Relaxed surfaces of Y7Th2N3C3F6 (Cm)

Miller indices refer to the conventional cell with roughly a = 6.3 Å, b = 10.9 Å, c = 9.6 Å, beta = 102.6°. A slab's termination, or an adsorbate's site, needn't be the most stable one. Unless it was free, the lattice is the bulk crystal's, which may come from another functional.

A (001) slab (6 C, 12 F, 6 N, 4 Th and 14 Y atoms), relaxed in r2SCAN with the first 18 atoms held:
42
Lattice="6.2774 0 0 3.1387 5.4422 0 0 0 32.9367" pbc="T T F"
N 0.023 0 13.342
C 3.141 1.819 13.291
C 6.279 3.623 13.291
Y 2.123 0 14.608
Y 5.237 1.809 14.605
Y 2.099 3.633 14.605
F 4.205 0 15.732
F 1.058 1.805 15.756
F 4.197 3.637 15.756
F 2.123 0 17.187
F 5.234 1.811 17.18
F 2.096 3.631 17.18
Y 4.198 0 18.286
Y 1.068 1.799 18.272
Y 4.206 3.643 18.272
N 3.145 1.818 19.501
N 6.283 3.624 19.501
C 0.017 0 19.561
F 4.197 0 7.768
F 1.05 1.812 7.765
F 4.188 3.63 7.765
Y 0.009 0 8.915
Y 3.154 1.797 8.909
Y 6.292 3.645 8.909
N 5.23 1.816 10.128
N 2.092 3.626 10.128
C 2.103 0 10.188
Y 4.189 0 11.755
Th 1.053 1.813 11.763
Th 4.192 3.63 11.763
Y 2.101 0 21.131
Th 5.245 1.812 21.136
Th 2.106 3.631 21.136
N 4.217 0 22.705
C 1.054 1.817 22.652
C 4.193 3.625 22.652
Y 0.038 0 23.989
Y 3.152 1.812 23.979
Y 6.29 3.63 23.979
F 2.118 0 25.113
F 5.25 1.816 25.128
F 2.111 3.626 25.128

A (13-2) slab (12 C, 24 F, 12 N, 8 Th and 28 Y atoms), relaxed in r2SCAN with the first 42 atoms held:
84
Lattice="10.8757 0 0 1.8108 10.7357 0 0 0 25.4758" pbc="T T F"
F 1.804 10.364 10.563
F 5.451 10.35 10.552
F 9.079 10.353 10.556
Y 1.807 1.077 10.932
Y 9.072 1.094 10.933
Y 5.447 1.09 10.955
N 3.639 2.663 11.247
C 7.257 2.719 11.226
N 10.894 2.666 11.253
Th 1.824 4.603 11.373
Y 5.451 4.596 11.372
Th 9.072 4.601 11.37
C 7.268 6.447 11.542
C 10.888 6.443 11.534
N 3.622 6.494 11.522
Y 1.804 8.113 11.821
Y 5.448 8.102 11.809
Y 9.077 8.106 11.816
F 3.629 9.617 12.16
F 7.263 9.625 12.174
F 10.877 9.602 12.182
F 1.834 1.15 13.298
F 9.081 1.147 13.294
F 5.434 1.161 13.304
Y 3.637 2.627 13.675
Y 7.247 2.61 13.674
Y 10.888 2.623 13.697
N 5.459 4.199 13.995
N 9.08 4.196 13.989
C 1.822 4.252 13.968
Th 3.637 6.134 14.111
Th 7.265 6.135 14.115
Y 10.892 6.129 14.114
C 1.833 7.98 14.283
C 5.453 7.976 14.276
N 9.063 8.027 14.264
Y 3.643 9.639 14.557
Y 7.244 9.646 14.563
Y 10.888 9.635 14.551
F 3.631 0.399 14.924
F 7.259 0.415 14.901
F 10.893 0.422 14.915
F 10.844 9.294 7.32
F 7.274 9.241 7.402
F 3.632 8.978 7.65
Y 1.808 10.342 8.285
Y 5.424 10.3 8.302
Y 9.076 10.323 8.297
C 1.824 1.182 8.585
Th 3.597 3.102 8.616
N 5.493 1.145 8.657
N 9.041 1.147 8.656
Th 7.28 3.095 8.701
Y 10.888 3.052 8.834
C 1.849 4.842 8.888
C 5.455 4.825 8.922
N 9.018 4.832 8.914
Y 10.876 6.445 9.109
Y 3.632 6.539 9.13
Y 7.245 6.492 9.142
F 9.088 8.142 9.215
F 1.698 8.144 9.269
F 5.515 8.113 9.293
F 3.563 2.631 16.15
F 7.269 2.647 16.122
F 10.947 2.639 16.179
Y 1.805 4.244 16.335
Y 9.097 4.212 16.347
Y 5.442 4.223 16.411
N 3.612 5.817 16.557
C 7.281 5.829 16.588
N 10.901 5.846 16.551
Y 5.457 7.666 16.711
Th 1.842 7.653 16.782
Th 9.049 7.656 16.86
C 7.271 9.543 16.92
C 10.922 9.504 16.902
N 3.6 9.574 16.854
Y 3.635 0.379 17.192
Y 10.895 0.421 17.184
Y 7.246 0.457 17.179
F 5.412 1.808 17.829
F 9.105 1.746 17.865
F 1.824 1.546 18.071

A (201) slab (12 C, 24 F, 12 N, 8 Th and 28 Y atoms), relaxed in r2SCAN with the first 42 atoms held:
84
Lattice="10.8844 0 0 -5.4422 10.728 0 0 0 25.4764" pbc="T T F"
F -3.637 8.767 10.556
F 0 8.793 10.552
F 3.637 8.767 10.556
Y -1.809 10.28 10.905
Y 1.809 10.28 10.905
Y 5.442 10.289 10.928
C 1.819 1.207 11.175
N 5.442 1.173 11.218
C 9.065 1.207 11.175
Y 0 3.055 11.343
Th 3.63 3.053 11.349
Th 7.254 3.053 11.349
C 5.442 4.937 11.5
N -1.818 4.984 11.461
N 1.818 4.984 11.461
Y 0 6.558 11.789
Y 3.643 6.575 11.79
Y 7.241 6.575 11.79
F -1.811 8.028 12.156
F 1.811 8.028 12.156
F 5.442 8.036 12.183
F -1.805 10.295 13.298
F 1.805 10.295 13.298
F 5.442 10.321 13.293
Y 1.809 1.08 13.646
Y 9.075 1.08 13.646
Y 5.442 1.089 13.669
C 3.623 2.735 13.917
C 7.261 2.735 13.917
N 0 2.701 13.96
Th -1.812 4.581 14.09
Th 1.812 4.581 14.09
Y 5.442 4.584 14.084
C 0 6.465 14.241
N 3.624 6.512 14.203
N 7.26 6.512 14.203
Y -1.799 8.103 14.531
Y 1.799 8.103 14.531
Y 5.442 8.087 14.531
F -3.631 9.557 14.898
F 0 9.564 14.925
F 3.631 9.557 14.898
F 5.442 7.697 7.346
F -1.848 7.358 7.671
F 1.848 7.358 7.671
Y -3.627 8.76 8.29
Y 0 8.79 8.27
Y 3.627 8.76 8.29
Th 1.839 1.559 8.63
Th 9.045 1.559 8.63
N 5.442 10.35 8.63
C -1.839 10.388 8.555
C 1.839 10.388 8.555
Y 5.442 1.492 8.796
C 0 3.36 8.909
N 3.581 3.358 8.884
N 7.303 3.358 8.884
Y 5.442 4.889 9.099
Y -1.803 5.015 9.105
Y 1.803 5.015 9.105
F 3.742 6.548 9.296
F 7.142 6.548 9.296
F 0 6.546 9.37
F 1.898 1.051 16.187
F 8.986 1.051 16.187
F 5.442 1.037 16.263
Y 3.657 2.703 16.317
Y 7.227 2.703 16.317
Y 0 2.693 16.397
N 5.442 4.388 16.548
C -1.848 4.338 16.567
C 1.848 4.338 16.567
Y 0 6.105 16.675
Th 3.609 6.096 16.777
Th 7.275 6.096 16.777
N -1.823 8.044 16.819
N 1.823 8.044 16.819
C 5.442 7.969 16.877
Y 0 9.534 17.187
Y -3.615 9.624 17.165
Y 3.615 9.624 17.165
F 0 0.171 17.856
F -1.782 10.651 18.101
F 1.782 10.651 18.101

A (13-3) slab (15 C, 30 F, 15 N, 10 Th and 35 Y atoms), relaxed in r2SCAN with the first 21 atoms held:
105
Lattice="10.8757 0 0 -3.6242 12.5713 0 0 0 25.6817" pbc="T T F"
F 1.818 0.874 12.505
F 5.453 0.885 12.517
F 9.066 0.864 12.53
Y 0.013 11.89 12.493
Y 3.643 11.895 12.499
Y 7.244 11.903 12.503
C 1.833 10.216 12.593
C 5.453 10.211 12.587
N -1.813 10.258 12.564
Y 0.016 8.373 12.832
Th 3.637 8.377 12.828
Th 7.265 8.379 12.831
F 1.834 3.336 13.121
F 5.434 3.348 13.125
F 9.081 3.332 13.117
N -1.795 6.459 13.131
C 1.822 6.509 13.098
N 5.459 6.463 13.136
Y 7.247 4.843 13.169
Y 0.012 4.86 13.189
Y 3.637 4.86 13.166
F -1.799 9.04 7.677
F 1.815 9.089 7.74
F 5.421 12.219 7.718
F 5.438 9.098 7.762
F 1.832 12.171 7.811
Y 0.012 7.584 7.933
Y 3.641 7.629 7.967
Y 7.238 7.635 7.96
Th 3.606 4.186 8.145
C 1.825 5.907 8.114
C 5.462 5.894 8.122
Th 7.293 4.212 8.234
N 9.047 5.911 8.159
F -1.809 11.895 8.259
Y 0.008 4.199 8.381
Y 7.263 0.727 8.541
C 1.821 2.348 8.535
Y -0.002 0.744 8.555
Y 3.616 0.695 8.577
N 5.492 2.353 8.614
N 9.051 2.365 8.635
F 3.65 11.349 9.824
F 0.114 11.375 9.983
F 7.115 11.393 9.959
Y 1.811 9.747 10.118
Y 5.444 9.726 10.125
Y -1.8 9.798 10.067
N 3.632 8.138 10.19
C 7.278 8.142 10.219
C -0.002 8.151 10.217
Th -1.789 6.313 10.596
Th 1.827 6.291 10.567
Y 5.444 6.273 10.57
F 7.268 1.134 10.743
N 3.645 4.323 10.734
C 7.26 4.369 10.716
F -0.001 1.186 10.77
F 3.638 1.188 10.762
N 0.013 4.312 10.798
Y 1.822 2.745 10.851
Y 9.075 2.744 10.889
Y 5.44 2.77 10.869
Y 1.838 1.41 14.773
Y 5.434 1.412 14.812
Y 9.065 1.388 14.817
F 7.264 2.986 14.845
F 0.01 3.025 14.877
F 3.632 3.016 14.89
C 0.012 12.349 14.886
C 7.267 12.338 14.981
N 3.637 12.383 14.971
Th -1.783 10.428 15.076
Y 5.449 10.45 15.119
Th 1.831 10.462 15.106
F 7.284 5.383 15.548
Y 1.814 7.009 15.53
N 0.001 8.553 15.508
N 3.676 8.554 15.512
C 7.248 8.556 15.483
F 3.513 5.392 15.639
Y -1.792 6.957 15.585
Y 5.443 6.95 15.605
F 0.104 5.406 15.659
Y 7.245 3.488 17.048
N 1.799 1.794 17.051
C 5.452 1.818 17.143
C 9.108 1.776 17.142
Y 3.63 3.412 17.098
Y 0.023 3.452 17.079
F 5.418 4.888 17.349
Y 0.009 12.556 17.322
F 9.098 4.834 17.422
Th -3.578 12.543 17.432
Th 7.234 0.01 17.517
N -1.829 10.76 17.524
C 1.845 10.78 17.567
N 5.472 10.767 17.554
Y 3.655 9.126 17.705
Y 7.243 9.119 17.71
Y 0.019 9.169 17.733
F 1.821 4.591 17.847
F 1.822 7.648 17.896
F -1.789 7.685 17.952
F 5.447 7.674 17.972

A (101) slab (15 C, 30 F, 15 N, 10 Th and 35 Y atoms), relaxed in r2SCAN with the first 21 atoms held:
105
Lattice="10.8844 0 0 0 12.5591 0 0 0 25.6772" pbc="T T F"
F 1.811 0.829 12.534
F 9.073 0.829 12.534
N 1.818 10.265 12.52
N 9.067 10.265 12.52
Y 0 11.873 12.497
Y 3.643 11.889 12.494
Y 7.241 11.889 12.494
F 5.442 0.842 12.559
C 5.442 10.227 12.568
Y 0 8.357 12.826
Th 3.63 8.356 12.832
Th 7.254 8.356 12.832
F 5.442 3.314 13.143
C 1.819 6.516 13.066
N 5.442 6.492 13.115
C 9.065 6.516 13.066
F 1.805 3.29 13.153
F 9.08 3.29 13.153
Y 3.633 4.842 13.163
Y 7.252 4.842 13.163
Y 0 4.856 13.184
F 1.803 9.035 7.673
F 9.082 9.035 7.673
F 5.442 9.099 7.772
Y 0 7.566 7.92
F 5.442 12.107 7.875
Y 3.646 7.625 7.959
Y 7.238 7.625 7.959
N 1.827 5.963 8.105
C 5.442 5.952 8.113
N 9.057 5.963 8.105
Th 3.598 4.188 8.184
Th 7.286 4.188 8.184
F 1.847 11.836 8.312
F 9.037 11.836 8.312
Y 0 4.173 8.373
C 1.832 2.361 8.539
C 9.052 2.361 8.539
Y 0 0.733 8.588
Y 3.626 0.712 8.601
Y 7.259 0.712 8.601
N 5.442 2.357 8.606
F 3.739 11.34 10.049
F 7.146 11.34 10.049
N 3.609 8.18 10.143
N 7.275 8.18 10.143
Y 5.442 9.714 10.143
Y 1.797 9.808 10.063
Y 9.088 9.808 10.063
F 0 11.35 10.114
C 0 8.195 10.174
Th 1.807 6.3 10.558
Y 5.442 6.266 10.557
Th 9.078 6.3 10.558
C 3.624 4.401 10.693
C 7.261 4.401 10.693
F 0 1.184 10.809
F 3.638 1.159 10.802
F 7.246 1.159 10.802
N 0 4.351 10.777
Y 1.814 2.749 10.866
Y 9.071 2.749 10.866
Y 5.442 2.792 10.866
Y 1.789 1.422 14.782
Y 5.442 1.411 14.816
Y 9.095 1.422 14.782
F 3.637 2.981 14.891
F 7.248 2.981 14.891
C 0 12.376 14.868
N 3.632 12.407 14.95
N 7.253 12.407 14.95
F 0 3.033 14.95
Th 1.808 10.429 15.074
Y 5.442 10.436 15.105
Th 9.076 10.429 15.074
C 3.649 8.587 15.445
C 7.236 8.587 15.445
Y 1.796 6.996 15.543
Y 9.089 6.996 15.543
N 0 8.595 15.473
Y 5.442 6.962 15.603
F 3.497 5.351 15.7
F 7.388 5.351 15.7
F 0 5.385 15.848
N 1.815 1.817 17.047
N 9.07 1.817 17.047
C 5.442 1.79 17.135
Y 3.608 3.472 17.086
Y 7.277 3.472 17.086
Y 0 3.39 17.157
Y 0 12.523 17.309
F 5.442 4.809 17.426
C 1.84 10.813 17.524
N 5.442 10.845 17.543
C 9.044 10.813 17.524
Th 3.602 12.536 17.452
Th 7.283 12.536 17.452
Y 3.635 9.104 17.705
Y 7.249 9.104 17.705
Y 0 9.151 17.735
F 1.794 4.546 17.906
F 9.09 4.546 17.906
F 1.807 7.642 17.914
F 9.077 7.642 17.914
F 5.442 7.672 17.977

A (13-1) slab (12 C, 24 F, 12 N, 8 Th and 28 Y atoms), relaxed in r2SCAN with the first 30 atoms held:
84
Lattice="10.2657 0 0 3.8457 10.1731 0 0 0 27.6773" pbc="T T F"
C 1.56 3.279 11.626
N 2.782 6.684 11.63
N 4.064 10.071 11.637
Th 2.566 0.958 12.301
Y 3.842 4.347 12.302
Th 5.13 7.738 12.304
C 4.814 2.038 12.993
N 6.151 5.43 12.988
C 7.378 8.825 12.985
F 9.219 2.314 13.159
F 10.518 5.722 13.173
F 11.783 9.093 13.164
Y 6.869 3.206 13.721
Y 8.164 6.613 13.737
Y 9.433 9.983 13.729
Y 11.077 3.572 13.941
Y 12.369 6.944 13.946
Y 9.795 0.165 13.966
F 7.495 1.028 14.506
F 8.777 4.429 14.49
F 10.04 7.83 14.508
N 1.501 1.352 14.696
N 2.782 4.739 14.702
C 4.123 8.12 14.691
Th 3.848 2.406 15.37
Th 5.13 5.799 15.366
Y 6.406 9.188 15.367
C 6.096 3.493 16.05
N 4.869 0.098 16.053
C 7.378 6.879 16.058
Y 8.533 0.725 8.044
Y 9.713 4.078 8.005
Y 11.005 7.381 8.037
F 9.092 8.377 8.348
F 6.45 1.316 8.361
F 7.701 4.75 8.374
C 12.929 8.671 8.639
N 10.397 1.904 8.771
N 11.668 5.216 8.773
Th 3.833 6.317 9.198
Th 2.486 2.917 9.272
Y 5.006 9.733 9.408
N 3.352 0.707 10.034
C 4.583 4.069 10.022
C 5.873 7.448 9.98
F 9.237 4.261 10.231
F 10.515 7.605 10.225
F 7.979 0.891 10.251
Y 8.059 8.591 10.435
Y 5.526 1.796 10.485
Y 6.806 5.166 10.487
Y 12.302 8.902 10.924
Y 9.766 2.137 10.969
Y 11.063 5.5 10.977
F 7.376 3.039 11.38
F 8.659 6.407 11.385
F 9.964 9.78 11.358
F 9.314 0.37 16.293
F 10.626 3.738 16.287
F 11.877 7.091 16.281
Y 6.918 1.269 16.739
Y 8.191 4.648 16.696
Y 9.46 8.034 16.717
Y 0.869 1.572 17.204
Y 3.468 8.393 17.151
Y 2.191 4.99 17.269
F 8.743 2.54 17.43
F 10.029 5.863 17.447
F 11.311 9.265 17.407
N 4.316 6.144 17.605
N 5.595 9.509 17.613
C 3.041 2.673 17.677
Y 5.238 3.83 18.316
Th 3.884 0.468 18.448
Th 6.472 7.219 18.377
N 7.542 4.915 18.912
C 6.292 1.494 19.032
C 8.784 8.244 18.978
F 10.117 1.762 19.306
F 11.599 5.504 19.328
F 12.854 8.74 19.3
Y 8.184 2.784 19.62
Y 9.494 6.057 19.641
Y 10.794 9.453 19.606
